Relaxed surfaces of Hf2B3 (Cmcm)

Miller indices refer to the conventional cell with roughly a = 3.5 Å, b = 20.1 Å, c = 3.2 Å. A slab's termination, or an adsorbate's site, needn't be the most stable one. Unless it was free, the lattice is the bulk crystal's, which may come from another functional.

A (010) slab (12 B and 8 Hf atoms), relaxed in r2SCAN:
20
Lattice="3.1683 0 0 0 3.479 0 0 0 33.189" pbc="T T F"
Hf 2.376 0 7.566
B 0.792 1.74 8.381
B 2.376 1.74 9.29
Hf 0.792 0 10.209
B 2.376 1.74 11.128
B 0.792 1.74 12.03
Hf 2.376 0 12.929
B 0.792 1.74 13.852
B 2.376 1.74 14.791
Hf 0.792 0 15.644
Hf 2.376 1.74 17.545
B 0.792 0 18.398
B 2.376 0 19.337
Hf 0.792 1.74 20.26
B 2.376 0 21.159
B 0.792 0 22.061
Hf 2.376 1.74 22.98
B 0.792 0 23.899
B 2.376 0 24.808
Hf 0.792 1.74 25.623
